Relaxed structures from a DFT study of gaseous TiF4; name: titanium tetrafluoride

They can include metastable forms and fragments. An ion may have rearranged or come apart. Learned potentials proposed many of the starting structures.

The cation of TiF4 (4 F and 1 Ti atoms, charge +1, doublet), relaxed in ωB97X-D3(BJ):
5
pbc="F F F"
Ti 0.153 0.042 0.138
F 1.12 -0.832 -0.951
F 0.497 1.699 0.224
F -0.079 -0.704 1.643
F -1.691 -0.205 -1.054

The anion of TiF4 (4 F and 1 Ti atoms, charge -1, doublet), relaxed in ωB97X-D3(BJ):
5
pbc="F F F"
Ti -0.001 0.001 -0.001
F 1.332 -0.895 -0.949
F 0.738 1.691 0.284
F -0.547 -0.515 1.707
F -1.523 -0.282 -1.041
